Relaxed point defects in KInSe (Cmcm)

Each is one defect in a periodic cell, named by the atoms that it adds and removes. Nearby atoms may have rearranged, and its site needn't be the most stable one. Unless it was free, the lattice is the bulk crystal's, which may come from another functional.

One Se vacancy (In20K20Se19), relaxed in r2SCAN+rVV10:
59
Lattice="0 0 10.4526 -10.0029 -8.8482 0 0 -17.6965 20.9051" pbc="T T T"
K -5.968 -5.774 1.307
Se -2.045 -2.459 1.307
In 0 -0.614 1.307
In -5.968 -8.256 3.915
Se -3.983 -6.389 3.91
K 0 -3.073 3.91
Se -8.002 -11.316 6.533
In -6.014 -9.444 6.533
K -5.98 -5.792 6.533
K -2.001 -5.78 6.533
Se -2.001 -2.468 6.533
In 0 -0.605 6.533
Se 0 -6.346 9.121
K -5.984 -11.93 9.161
In -5.968 -8.256 9.151
In -1.954 -8.271 9.191
Se -3.983 -6.389 9.156
K 0 -3.073 9.155
K -8.015 -14.636 11.759
Se -7.958 -11.307 11.759
Se -3.816 -11.316 11.759
In -1.556 -9.556 11.759
In -5.876 -9.466 11.759
K -1.988 -5.788 11.759
In -8.049 -17.119 14.328
In -1.954 -8.271 14.328
Se -6.02 -15.237 14.362
K -5.984 -11.93 14.357
K -2.045 -11.916 14.446
Se 0 -6.346 14.397
In -7.994 -18.267 16.985
K -8.002 -14.628 16.985
K -4.023 -14.64 16.985
Se -4.016 -11.319 16.985
Se 0 -11.322 16.985
In -2.009 -9.418 16.985
K -7.958 -20.764 19.525
K -2.045 -11.916 19.525
In -8.049 -17.119 19.643
In -4.035 -17.104 19.603
Se -6.02 -15.237 19.609
Se -2.005 -15.231 19.622
Se -6.187 -20.164 22.212
In -8.447 -18.404 22.212
In -4.127 -18.314 22.212
K 0 -14.672 22.212
K -4.035 -14.622 22.212
Se -7.998 -24.079 24.801
K -4.019 -20.778 24.81
In -4.035 -17.104 24.82
In 0 -17.107 24.825
Se -2.005 -15.231 24.801
K -7.958 -20.764 24.898
Se -5.987 -20.167 27.438
In -3.989 -18.293 27.438
K 0 -14.641 27.438
Se -7.998 -24.079 30.074
K -4.019 -20.778 30.066
In 0 -17.107 30.051
